Relaxed structures: Pm-3m LaPd3(100) on Fm-3m MgO(100)

1 cell of LaPd3(100) on 2 of MgO(100), with [001] along [001]; the film is strained by +0.0% and +0.0% in the plane and +0.1% along its normal. The learned potential PET-MAD placed the film on the substrate, for up to three pairs of terminations. DFT then relaxed up to 6 Å on each side of the interface, with the rest of the substrate held and the rest of the film rigid, and the same atoms of each slab alone.

The interface (3 La, 18 Mg, 18 O and 9 Pd atoms), relaxed in r2SCAN+rVV10:
48
Lattice="2.9591 2.9591 0 -2.9591 2.9591 0 0 0 43.2" pbc="T T F"
O 1.477 1.479 6.812
Mg -0.003 2.959 6.828
Mg 2.956 2.959 6.828
O 1.477 4.438 6.812
Mg 1.477 1.479 8.916
O -0.003 2.958 8.935
O 2.956 2.959 8.935
Mg 1.477 4.439 8.916
O 1.478 1.479 11.028
Mg -0.002 2.959 11.011
Mg 2.957 2.959 11.011
O 1.478 4.438 11.028
O 0 0 13.111
Mg -1.48 1.48 13.111
Mg 1.48 1.48 13.111
O 0 2.959 13.111
Mg 0 0 15.203
O -1.48 1.48 15.203
O 1.48 1.48 15.203
Mg 0 2.959 15.203
O 0 0 17.296
Mg -1.48 1.48 17.296
Mg 1.48 1.48 17.296
O 0 2.959 17.296
Mg 0 0 19.396
O -1.48 1.48 19.394
O 1.48 1.48 19.394
Mg 0 2.959 19.394
O 0 0 21.5
Mg -1.479 1.479 21.491
Mg 1.48 1.479 21.491
O 0 2.959 21.498
Mg 0 0 23.645
O -1.48 1.48 23.58
O 1.48 1.48 23.58
Mg 0 2.959 23.615
Pd -1.48 4.433 25.965
Pd 1.481 4.434 25.964
La 0.001 2.955 27.946
Pd 0.001 5.915 28.024
Pd -1.479 4.436 30.072
Pd 1.48 4.435 30.072
La -0.001 2.955 32.114
Pd 0.002 5.916 32.13
Pd -1.474 1.476 34.244
Pd -1.474 4.439 34.244
Pd -2.95 2.957 36.063
La 0.007 2.959 36.449

The strained slab of Pm-3m LaPd3(100) alone (3 La and 9 Pd atoms), relaxed in r2SCAN+rVV10:
12
Lattice="2.9591 2.9591 0 -2.9591 2.9591 0 0 0 24" pbc="T T F"
Pd -1.478 1.479 6.773
Pd -1.477 4.439 6.773
La 0.002 2.958 8.716
Pd -2.957 2.958 8.803
Pd -1.477 1.478 10.859
Pd -1.477 4.438 10.859
Pd -2.955 2.958 12.913
La 0.001 2.957 12.897
Pd -1.472 1.478 15.027
Pd -1.472 4.44 15.027
Pd -2.948 2.958 16.846
La 0.009 2.96 17.232

The interface (3 La, 18 Mg, 18 O and 9 Pd atoms), relaxed in r2SCAN+rVV10:
48
Lattice="2.9591 2.9591 0 -2.9591 2.9591 0 0 0 43.2" pbc="T T F"
O 1.477 1.479 6.598
Mg -0.003 2.959 6.614
Mg 2.956 2.959 6.614
O 1.477 4.438 6.598
Mg 1.477 1.479 8.702
O -0.003 2.958 8.721
O 2.956 2.959 8.721
Mg 1.477 4.439 8.702
O 1.478 1.479 10.814
Mg -0.002 2.959 10.797
Mg 2.957 2.959 10.797
O 1.478 4.438 10.814
O 0 0 12.896
Mg -1.48 1.48 12.896
Mg 1.48 1.48 12.896
O 0 2.959 12.896
Mg 0 0 14.989
O -1.48 1.48 14.989
O 1.48 1.48 14.989
Mg 0 2.959 14.989
O 0 0 17.081
Mg -1.48 1.48 17.081
Mg 1.48 1.48 17.081
O 0 2.959 17.081
Mg 0 0 19.182
O -1.479 1.48 19.177
O 1.48 1.48 19.184
Mg 0 2.959 19.182
O 0 0 21.283
Mg -1.479 1.48 21.278
Mg 1.48 1.479 21.285
O 0 2.959 21.283
O -1.479 1.479 23.3
Mg 0 0 23.398
Mg 0 2.959 23.398
O 1.48 1.479 23.533
La 1.478 1.479 26.268
Pd 1.478 4.438 26.479
Pd -0.002 2.958 28.367
Pd 2.957 2.958 28.367
Pd 1.477 4.438 30.442
La 1.477 1.479 30.482
Pd -0.002 2.959 32.501
Pd 2.957 2.958 32.502
Pd 1.477 4.44 34.558
La 1.478 1.48 34.661
Pd -0.002 2.962 36.58
Pd 2.954 2.96 36.58

The strained slab of Pm-3m LaPd3(100) alone (3 La and 9 Pd atoms), relaxed in r2SCAN+rVV10:
12
Lattice="2.9591 2.9591 0 -2.9591 2.9591 0 0 0 24" pbc="T T F"
La 1.473 1.48 6.836
Pd 1.474 4.438 7.226
Pd -0.006 2.959 9.015
Pd 2.953 2.959 9.015
La 1.472 1.479 11.113
Pd 1.473 4.438 11.098
Pd -0.007 2.959 13.151
Pd 2.951 2.958 13.152
Pd 1.472 4.44 15.209
La 1.472 1.48 15.312
Pd -0.008 2.962 17.231
Pd 2.949 2.96 17.23
